Relaxed point defects in Ba4In2Te2Se5 (P4/mbm)

Each is one defect in a periodic cell, named by the atoms that it adds and removes. Nearby atoms may have rearranged, and its site needn't be the most stable one. Unless it was free, the lattice is the bulk crystal's, which may come from another functional.

Li in place of one In atom (Ba16In7LiSe20Te8, charge +2), relaxed in r2SCAN+rVV10:
52
Lattice="-8.6053 -8.6053 0 8.6053 -8.6053 0 0 -8.6053 11.3377" pbc="T T T"
Se -0.036 -17.218 0.061
Se -4.325 -12.929 0.062
Ba -2.909 -10.097 0.26
Ba -5.811 -7.197 0.267
Se 7.192 -11.58 2.222
Se 2.908 -10.006 2.18
Se -2.962 -7.264 2.241
Se 1.312 -5.685 2.222
Se -2.943 -15.851 2.271
Se -5.726 -10.023 2.285
Se 0.763 -13.819 2.396
Se -0.941 -12.082 2.366
Ba -0.114 -17.311 3.309
Ba -4.4 -13.018 3.309
Ba 4.276 -12.85 3.303
Ba 0.059 -8.612 3.293
In -4.333 -8.633 3.906
In 4.26 -8.645 3.862
In -0.071 -4.354 3.914
Li 0.148 -12.634 4.465
Te 2.673 -15.621 5.579
Te -2.726 -10.235 5.584
Te 5.846 -10.208 5.637
Te 2.687 -7.046 5.62
Te 1.496 -19.99 5.669
Te 6.99 -14.514 5.665
Te 1.738 -11.162 5.928
Te -1.671 -14.626 5.951
In -4.322 -17.206 7.314
In 4.325 -17.179 7.313
In -0.07 -21.575 7.445
In 0.116 -12.804 7.452
Ba 0.15 -17.33 8.015
Ba -4.457 -12.738 8.014
Ba 4.284 -12.837 8.118
Ba 0.056 -8.606 8.113
Se -2.552 -15.42 8.262
Se 5.672 -15.832 8.985
Se -1.392 -20.121 9.093
Se 2.998 -18.493 9.074
Se -7.231 -14.284 9.108
Se 1.362 -14.292 9.099
Se -1.405 -11.548 9.07
Se -5.314 -18.193 9.41
Ba -1.424 -22.918 11.226
Ba 1.334 -20.155 11.22
Ba 5.614 -18.557 11.315
Se -0.091 -17.227 11.306
Ba 2.946 -15.892 11.326
Ba -1.36 -14.243 11.302
Se -4.344 -12.99 11.304
Ba 1.329 -11.561 11.31

Li in place of one In atom (Ba16In7LiSe20Te8, charge -1, atomic moments summing to 0.6 μB), loosely relaxed in r2SCAN+rVV10:
52
Lattice="-8.6053 -8.6053 0 8.6053 -8.6053 0 0 -8.6053 11.3377" pbc="T T T"
Se 4.309 -12.904 0.006
Se 0.008 -8.594 0.005
Ba -1.324 -5.629 0.029
Se 4.29 -4.305 0.008
Ba 1.325 -2.976 0.021
Se -0.001 -0.006 0.007
Ba -2.939 -9.958 0.065
Ba -5.651 -7.25 0.059
Se -2.957 -15.887 2.193
Se 1.198 -14.1 2.196
Se -1.209 -11.699 2.226
Se 2.967 -9.959 2.185
Se 7.216 -11.517 2.266
Se -5.673 -9.994 2.278
Se -2.919 -7.245 2.286
Se 1.387 -5.685 2.27
Ba -0.024 -17.101 3.288
Ba -4.177 -12.955 3.287
Ba 4.201 -12.875 3.294
Ba 0.052 -8.724 3.29
In -4.301 -8.62 3.934
In 4.304 -8.617 3.909
In 0.004 -4.293 3.908
Li 0.004 -12.921 4.072
Te 2.726 -15.623 5.644
Te 1.555 -19.944 5.676
Te -2.75 -18.769 5.69
Te -5.858 -15.652 5.67
Te -1.604 -14.543 5.7
Te 1.625 -11.298 5.71
Te -2.712 -10.194 5.657
Te -1.561 -5.866 5.66
In 0.008 -12.922 7.284
In -0.007 -21.52 7.425
In 4.305 -17.199 7.394
In -4.31 -17.202 7.462
Ba -0.069 -17.146 8.057
Ba -4.254 -12.961 8.053
Ba 4.229 -12.841 8.061
Ba 0.049 -8.666 8.057
Se 2.929 -18.571 9.042
Se 5.677 -15.826 9.044
Se -1.387 -20.134 9.071
Se -7.226 -14.292 9.075
Se 1.345 -14.257 9.078
Se -1.345 -11.577 9.063
Se -5.641 -18.524 9.21
Se -2.979 -15.861 9.205
Ba -1.342 -22.849 11.314
Ba 1.338 -20.172 11.309
Ba 5.645 -18.55 11.295
Ba 2.967 -15.87 11.299

Li in place of one In atom (Ba16In7LiSe20Te8, charge +1, atomic moments summing to 0.6 μB), relaxed in r2SCAN+rVV10:
52
Lattice="-8.6053 -8.6053 0 8.6053 -8.6053 0 0 -8.6053 11.3377" pbc="T T T"
Ba -1.391 -14.285 0.002
Se 8.568 -8.632 0.029
Se 4.266 -4.327 0.038
Ba -5.791 -7.21 0.246
Ba -2.92 -10.083 0.251
Se 7.189 -11.573 2.234
Se 2.913 -10.005 2.18
Se 1.319 -5.687 2.237
Se -2.953 -15.865 2.273
Se -5.717 -10.017 2.293
Se -2.962 -7.262 2.253
Se 1.048 -14.086 2.376
Se -1.184 -11.826 2.385
Ba -0.069 -17.26 3.284
Ba -4.348 -12.979 3.289
Ba 4.239 -12.892 3.286
Ba 0.022 -8.659 3.28
In 4.257 -8.653 3.873
In -4.334 -8.629 3.932
In -0.07 -4.351 3.911
Li 0.276 -12.609 4.159
Te 2.69 -15.633 5.641
Te -2.742 -10.2 5.649
Te 5.853 -10.207 5.628
Te 2.683 -7.044 5.605
Te 1.501 -19.991 5.671
Te 6.989 -14.509 5.676
Te 1.704 -11.184 5.881
Te -1.689 -14.614 5.956
In -4.339 -17.219 7.306
In 4.321 -17.167 7.389
In 0.09 -12.813 7.398
In -0.068 -21.567 7.456
Ba 0.149 -17.337 8.023
Ba -4.469 -12.724 8.018
Ba 4.285 -12.842 8.119
Ba 0.039 -8.6 8.11
Se -2.572 -15.431 8.268
Se -1.389 -20.124 9.107
Se 2.979 -18.501 9.128
Se 5.677 -15.811 9.053
Se -7.236 -14.281 9.115
Se 1.35 -14.279 9.081
Se -1.4 -11.553 9.06
Se -5.36 -18.243 9.368
Ba 1.302 -20.187 11.313
Ba 5.618 -18.56 11.326
Se -0.092 -17.208 11.287
Ba 2.935 -15.884 11.332
Ba -1.349 -14.231 11.311
Se -4.325 -12.991 11.279
Ba 1.326 -11.568 11.32

Li in place of one In atom (Ba32In15LiSe40Te16, charge -2), relaxed in r2SCAN+rVV10:
104
Lattice="8.6053 8.6053 -11.3377 8.6053 -8.6053 -11.3377 -8.6053 8.6053 -11.3377" pbc="T T T"
Te 10.167 5.872 -28.353
Te 5.848 7.021 -28.347
In 8.603 4.302 -26.605
In 4.284 8.588 -26.588
Ba 4.298 4.299 -25.942
Se 9.969 2.92 -24.947
Se 7.241 5.684 -24.944
Se 2.907 7.207 -24.928
Se 5.613 9.918 -24.854
Ba 11.577 1.337 -22.684
Ba 7.269 2.974 -22.684
Se 4.316 4.311 -22.698
Se 12.895 4.292 -22.699
Ba 9.942 5.63 -22.684
Ba 5.633 7.267 -22.683
Ba 2.964 9.934 -22.683
Ba 1.327 14.243 -22.683
Ba 2.945 1.356 -22.631
Ba 1.302 5.603 -22.618
Se 14.223 1.314 -20.481
Se 2.988 7.288 -20.479
Se 2.933 -1.379 -20.43
Se 11.512 -1.399 -20.434
Se 5.679 1.369 -20.432
Se 9.99 2.938 -20.427
Se 1.346 2.955 -20.447
Se -1.345 5.647 -20.446
Se 7.221 5.667 -20.425
Se 5.699 10.002 -20.436
Se 1.363 11.521 -20.427
Se -1.364 14.293 -20.426
Ba 8.598 0 -19.426
Ba 0.005 0.155 -19.409
Ba 4.148 4.296 -19.409
Ba -0.005 8.446 -19.408
In 4.299 0.003 -18.771
In 12.889 -0.023 -18.765
Li 0.006 4.297 -18.837
In 8.607 4.303 -18.772
In 4.326 8.625 -18.766
In 0.001 12.908 -18.772
Te 10.165 -2.747 -17.023
Te 5.873 -1.566 -17.017
Te 11.322 1.542 -17.012
Te 2.734 1.563 -17.019
Te -1.614 2.691 -17.037
Te 7.032 2.743 -17.018
Te 1.614 5.911 -17.038
Te 10.18 5.859 -17.014
Te -2.736 7.039 -17.015
Te 5.89 7.063 -17.01
Te 2.754 10.186 -17.013
Te -1.563 11.338 -17.016
In -0.001 4.301 -15.455
In 8.604 -4.304 -15.257
In 4.296 0.004 -15.262
In 8.603 4.3 -15.267
In -4.301 8.601 -15.261
In 4.317 8.622 -15.252
Ba -0.06 0.07 -14.66
Ba -4.233 4.243 -14.66
Ba 4.23 4.362 -14.661
Ba 0.059 8.533 -14.66
Ba 4.306 -4.298 -14.605
Ba 8.601 -0.008 -14.604
Se 9.981 -5.681 -13.609
Se 7.23 -2.928 -13.606
Se 2.909 -1.369 -13.612
Se 5.67 1.393 -13.614
Se 9.986 2.935 -13.609
Se 1.343 2.956 -13.648
Se -1.344 5.646 -13.646
Se 7.224 5.666 -13.607
Se -5.671 7.211 -13.611
Se -2.91 9.974 -13.613
Se 5.698 10.001 -13.594
Se 2.991 7.292 -13.516
Se 0.002 0.005 -11.356
Se 8.613 0.011 -11.361
Ba 2.97 1.331 -11.4
Ba -1.32 2.982 -11.384
Se -4.297 4.304 -11.356
Se 4.296 4.3 -11.357
Ba 1.32 5.622 -11.384
Ba -2.97 7.273 -11.399
Se -0.002 8.599 -11.356
Se 8.596 8.591 -11.361
Ba 7.303 -5.605 -11.282
Ba 5.66 -1.359 -11.292
Ba 7.277 2.965 -11.346
Ba 5.641 7.273 -11.346
Se 2.926 -1.372 -9.092
Se 5.672 1.375 -9.094
Se 1.373 2.928 -9.117
Se -1.373 5.677 -9.115
Ba 4.461 -4.3 -8.071
Ba 0.008 0.001 -8.088
Ba -4.302 4.309 -8.088
Ba 4.303 4.293 -8.088
In 0.002 4.303 -7.452
In 4.309 -0.007 -7.434
Te 2.733 1.565 -5.682
Te -1.559 2.746 -5.687
Ba 0.004 0.002 -3.266

Li in place of one In atom (Ba32In15LiSe40Te16), relaxed in r2SCAN+rVV10:
104
Lattice="8.6053 8.6053 -11.3377 8.6053 -8.6053 -11.3377 -8.6053 8.6053 -11.3377" pbc="T T T"
Te 5.872 7.004 -28.403
Te 10.198 5.846 -28.348
In 4.277 8.586 -26.737
In 8.616 4.278 -26.594
Ba 4.323 4.305 -25.948
Se 6.025 10.338 -25.708
Se 7.253 5.697 -24.952
Se 9.989 2.932 -24.921
Se 3.121 7.427 -24.817
Se 8.543 8.637 -22.784
Se 4.328 12.851 -22.786
Se 8.608 0.009 -22.681
Ba 11.592 1.344 -22.664
Ba 7.279 2.971 -22.679
Se 4.303 4.313 -22.701
Se 12.894 4.302 -22.682
Ba 9.94 5.639 -22.688
Ba 1.331 14.248 -22.687
Ba 2.947 1.37 -22.619
Ba 1.309 5.617 -22.635
Ba 5.65 7.196 -22.596
Ba 2.888 9.958 -22.598
Se 2.979 -1.415 -20.452
Se 5.67 9.98 -20.498
Se 11.522 -1.383 -20.441
Se 5.673 1.379 -20.432
Se 14.296 1.396 -20.372
Se 1.349 2.929 -20.389
Se 9.977 2.947 -20.427
Se -1.377 5.657 -20.39
Se 7.241 5.677 -20.398
Se 2.954 7.26 -20.448
Se 1.366 11.546 -20.398
Se -1.36 14.286 -20.428
Ba 0.063 0.042 -19.447
Ba 8.591 0.007 -19.422
Ba 4.2 4.276 -19.4
Ba -0.031 8.507 -19.4
Li 0.314 4.619 -19.03
In 4.309 -0.01 -18.778
In 12.89 -0.011 -18.798
In 8.604 4.293 -18.751
In 4.319 8.627 -18.773
In -0.015 12.912 -18.751
Te 11.297 1.573 -17.065
Te 10.18 -2.728 -17.004
Te 5.895 -1.558 -17.024
Te 2.73 1.541 -17.023
Te 7.018 2.747 -17.01
Te 1.623 5.928 -17.026
Te 10.147 5.895 -17.011
Te -2.765 7.041 -17.023
Te 5.893 7.086 -17.011
Te 2.772 10.196 -17.011
Te -1.565 11.333 -17.009
Te -1.712 2.591 -16.677
In 8.604 -4.3 -15.253
In 4.339 0.015 -15.267
In 8.574 4.317 -15.257
In 0.101 4.407 -15.35
In -4.294 8.649 -15.267
In 4.331 8.64 -15.241
Ba 0.213 -0.116 -14.692
Ba -4.424 4.524 -14.694
Ba 4.34 -4.306 -14.604
Ba 8.601 0.025 -14.61
Ba 4.267 4.378 -14.631
Ba 0.07 8.574 -14.632
Se 9.997 -5.646 -13.595
Se 7.26 -2.904 -13.595
Se 3.023 -1.389 -13.571
Se 5.682 1.421 -13.616
Se 1.357 2.936 -13.644
Se 9.993 2.952 -13.617
Se -1.367 5.666 -13.645
Se 7.233 5.693 -13.583
Se -5.696 7.33 -13.571
Se -2.89 9.992 -13.616
Se 5.707 10.017 -13.574
Se 2.997 7.302 -13.514
Se 8.611 0.006 -11.364
Ba 2.984 1.346 -11.384
Ba -1.305 3.003 -11.41
Ba 1.337 5.646 -11.369
Ba -2.962 7.291 -11.385
Ba 5.667 -1.351 -11.282
Ba 7.268 2.982 -11.342
Se 4.306 4.311 -11.343
Ba 5.641 7.295 -11.326
Se 8.6 8.596 -11.344
Ba 7.306 -5.597 -11.244
Se 2.885 -1.321 -9.115
Se 5.676 1.378 -9.094
Se 1.357 2.94 -9.125
Se -1.366 5.668 -9.125
Ba 4.34 -4.234 -8.11
Ba -0.016 0.03 -8.094
Ba -4.278 4.292 -8.095
Ba 4.303 4.294 -8.084
In 4.287 0.013 -7.441
In 0.009 4.318 -7.443
Te 2.734 1.593 -5.687
Te -1.559 2.754 -5.694
Ba -0.009 0.042 -3.266
